Relaxed structures from a DFT study of the reaction 2 Sb (top layer) → Sb2(g) + a dimer vacancy (desorption of a group V dimer) at the two atoms of one dimer (bare Sb and bare Sb) on clean Si(001)-2×1

They can include metastable forms and reference structures, such as a clean host or a free molecule. Learned potentials proposed many of the starting structures, and made any amorphous part.

A slab (H32Sb2Si110), relaxed in r2SCAN+rVV10 with the first 64 atoms held:
144
Lattice="15.3748 0 0 0 15.3748 0 0 0 22.5" pbc="T T F"
H 1.922 0.789 6
H 5.766 0.789 6
H 9.609 0.789 6
H 13.453 0.789 6
H 1.922 3.055 6
H 5.766 3.055 6
H 9.609 3.055 6
H 13.453 3.055 6
H 1.922 4.633 6
H 5.766 4.633 6
H 9.609 4.633 6
H 13.453 4.633 6
H 1.922 6.899 6
H 5.766 6.899 6
H 9.609 6.899 6
H 13.453 6.899 6
H 1.922 8.476 6
H 5.766 8.476 6
H 9.609 8.476 6
H 13.453 8.476 6
H 1.922 10.742 6
H 5.766 10.742 6
H 9.609 10.742 6
H 13.453 10.742 6
H 1.922 12.32 6
H 5.766 12.32 6
H 9.609 12.32 6
H 13.453 12.32 6
H 1.922 14.586 6
H 5.766 14.586 6
H 9.609 14.586 6
H 13.453 14.586 6
Si 1.922 1.922 6.968
Si 5.766 1.922 6.968
Si 9.609 1.922 6.968
Si 13.453 1.922 6.968
Si 1.922 5.766 6.968
Si 5.766 5.766 6.968
Si 9.609 5.766 6.968
Si 13.453 5.766 6.968
Si 1.922 9.609 6.968
Si 5.766 9.609 6.968
Si 9.609 9.609 6.968
Si 13.453 9.609 6.968
Si 1.922 13.453 6.968
Si 5.766 13.453 6.968
Si 9.609 13.453 6.968
Si 13.453 13.453 6.968
Si 0 1.922 8.327
Si 3.844 1.922 8.327
Si 7.687 1.922 8.327
Si 11.531 1.922 8.327
Si 0 5.766 8.327
Si 3.844 5.766 8.327
Si 7.687 5.766 8.327
Si 11.531 5.766 8.327
Si 0 9.609 8.327
Si 3.844 9.609 8.327
Si 7.687 9.609 8.327
Si 11.531 9.609 8.327
Si 0 13.453 8.327
Si 3.844 13.453 8.327
Si 7.687 13.453 8.327
Si 11.531 13.453 8.327
Si 3.907 0 9.679
Si 7.674 0 9.684
Si 11.599 0 9.679
Si 15.36 0 9.686
Si 3.863 3.843 9.684
Si 7.634 3.845 9.69
Si 11.543 3.843 9.688
Si 15.314 3.842 9.679
Si 3.907 7.687 9.683
Si 7.655 7.687 9.677
Si 11.59 7.687 9.679
Si 15.357 7.687 9.686
Si 3.862 11.532 9.684
Si 7.634 11.53 9.69
Si 11.543 11.532 9.688
Si 15.314 11.533 9.679
Si 1.955 0 10.94
Si 9.647 0 10.935
Si 1.892 3.843 10.939
Si 1.952 7.687 10.941
Si 9.624 7.687 10.919
Si 1.892 11.531 10.939
Si 9.585 3.856 10.968
Si 9.586 11.517 10.967
Si 5.792 0 11.135
Si 13.483 0 11.142
Si 5.74 3.843 11.14
Si 13.427 3.835 11.133
Si 5.788 7.688 11.148
Si 13.474 7.688 11.139
Si 5.74 11.532 11.14
Si 13.426 11.541 11.133
Si 1.922 1.922 12.266
Si 9.615 1.915 12.274
Si 1.921 5.764 12.267
Si 9.575 5.8 12.27
Si 1.921 9.609 12.268
Si 9.575 9.573 12.27
Si 1.922 13.452 12.266
Si 9.615 13.458 12.272
Si 5.761 1.918 12.545
Si 13.464 5.757 12.535
Si 13.463 9.619 12.535
Si 5.761 13.458 12.545
Si 13.45 1.919 12.554
Si 5.769 5.76 12.553
Si 5.769 9.616 12.553
Si 13.45 13.456 12.555
Si 11.413 5.785 13.745
Si 11.413 9.591 13.744
Si 3.736 1.816 13.802
Si 11.428 1.787 13.819
Si 0.107 2.028 13.802
Si 7.787 2.004 13.798
Si 0.107 5.653 13.804
Si 7.806 5.686 13.786
Si 3.739 5.873 13.801
Si 3.739 9.505 13.799
Si 0.106 9.72 13.804
Si 7.806 9.69 13.786
Si 0.107 13.346 13.803
Si 7.788 13.372 13.796
Si 3.737 13.563 13.803
Si 11.427 13.589 13.819
Si 0.993 -0.001 14.536
Si 8.69 0.001 14.547
Si 2.853 3.846 14.537
Si 10.498 3.788 14.522
Si 0.986 7.687 14.536
Si 2.853 11.533 14.537
Si 10.496 11.589 14.522
Si 8.285 3.839 15.205
Si 8.284 11.537 15.205
Si 3.217 0.002 15.263
Si 10.915 0.001 15.302
Si 0.628 3.84 15.264
Si 3.212 7.69 15.256
Si 0.629 11.534 15.264
Sb 8.075 7.688 15.431
Sb 10.999 7.688 15.481

A slab (H32Si110), relaxed in r2SCAN+rVV10 with the first 64 atoms held:
142
Lattice="15.3748 0 0 0 15.3748 0 0 0 22.5" pbc="T T F"
H 1.922 0.789 6
H 5.766 0.789 6
H 9.609 0.789 6
H 13.453 0.789 6
H 1.922 3.055 6
H 5.766 3.055 6
H 9.609 3.055 6
H 13.453 3.055 6
H 1.922 4.633 6
H 5.766 4.633 6
H 9.609 4.633 6
H 13.453 4.633 6
H 1.922 6.899 6
H 5.766 6.899 6
H 9.609 6.899 6
H 13.453 6.899 6
H 1.922 8.476 6
H 5.766 8.476 6
H 9.609 8.476 6
H 13.453 8.476 6
H 1.922 10.742 6
H 5.766 10.742 6
H 9.609 10.742 6
H 13.453 10.742 6
H 1.922 12.32 6
H 5.766 12.32 6
H 9.609 12.32 6
H 13.453 12.32 6
H 1.922 14.586 6
H 5.766 14.586 6
H 9.609 14.586 6
H 13.453 14.586 6
Si 1.922 1.922 6.968
Si 5.766 1.922 6.968
Si 9.609 1.922 6.968
Si 13.453 1.922 6.968
Si 1.922 5.766 6.968
Si 5.766 5.766 6.968
Si 9.609 5.766 6.968
Si 13.453 5.766 6.968
Si 1.922 9.609 6.968
Si 5.766 9.609 6.968
Si 9.609 9.609 6.968
Si 13.453 9.609 6.968
Si 1.922 13.453 6.968
Si 5.766 13.453 6.968
Si 9.609 13.453 6.968
Si 13.453 13.453 6.968
Si 0 1.922 8.327
Si 3.844 1.922 8.327
Si 7.687 1.922 8.327
Si 11.531 1.922 8.327
Si 0 5.766 8.327
Si 3.844 5.766 8.327
Si 7.687 5.766 8.327
Si 11.531 5.766 8.327
Si 0 9.609 8.327
Si 3.844 9.609 8.327
Si 7.687 9.609 8.327
Si 11.531 9.609 8.327
Si 0 13.453 8.327
Si 3.844 13.453 8.327
Si 7.687 13.453 8.327
Si 11.531 13.453 8.327
Si 3.91 0 9.681
Si 7.689 0 9.704
Si 11.589 0 9.693
Si 15.357 0 9.683
Si 3.843 3.84 9.672
Si 7.649 3.849 9.694
Si 11.54 3.847 9.696
Si 15.307 3.839 9.673
Si 3.897 7.687 9.674
Si 7.667 7.687 9.675
Si 11.601 7.687 9.68
Si 15.355 7.687 9.678
Si 3.842 11.535 9.671
Si 7.648 11.526 9.693
Si 11.539 11.528 9.697
Si 15.305 11.535 9.673
Si 1.953 0 10.934
Si 1.883 3.84 10.936
Si 1.949 7.687 10.934
Si 9.63 7.687 10.918
Si 1.881 11.534 10.937
Si 9.652 0 10.997
Si 9.585 3.887 11.003
Si 9.584 11.487 11.003
Si 5.797 0.001 11.141
Si 13.483 0 11.142
Si 5.729 3.819 11.105
Si 13.431 3.843 11.132
Si 5.786 7.688 11.113
Si 13.492 7.687 11.137
Si 13.43 11.531 11.132
Si 5.727 11.556 11.104
Si 1.92 1.918 12.264
Si 9.622 1.949 12.323
Si 1.917 5.765 12.257
Si 9.705 5.864 12.339
Si 9.706 9.509 12.34
Si 1.917 9.608 12.26
Si 9.622 13.425 12.321
Si 1.918 13.456 12.263
Si 13.454 1.923 12.545
Si 5.713 5.754 12.498
Si 13.433 5.755 12.528
Si 5.712 9.622 12.496
Si 13.435 9.62 12.528
Si 5.754 13.451 12.549
Si 13.453 13.453 12.545
Si 5.755 1.924 12.551
Si 7.792 5.311 13.491
Si 7.791 10.068 13.489
Si 3.73 1.808 13.803
Si 0.105 2.028 13.8
Si 7.772 2.017 13.816
Si 0.091 5.659 13.776
Si 3.722 5.863 13.801
Si 3.723 9.512 13.802
Si 0.09 9.721 13.78
Si 0.105 13.349 13.799
Si 7.771 13.362 13.813
Si 3.728 13.567 13.802
Si 11.46 1.862 13.854
Si 11.495 6.043 13.883
Si 11.494 9.336 13.882
Si 11.458 13.516 13.854
Si 10.677 3.966 14.411
Si 10.673 11.412 14.411
Si 0.991 0.001 14.537
Si 2.839 3.835 14.531
Si 0.97 7.69 14.514
Si 2.84 11.541 14.532
Si 8.639 0.002 14.621
Si 8.42 3.876 15.133
Si 8.416 11.503 15.131
Si 10.87 0.001 15.211
Si 0.618 3.853 15.249
Si 3.202 7.688 15.248
Si 3.217 0 15.274
Si 0.618 11.527 15.252
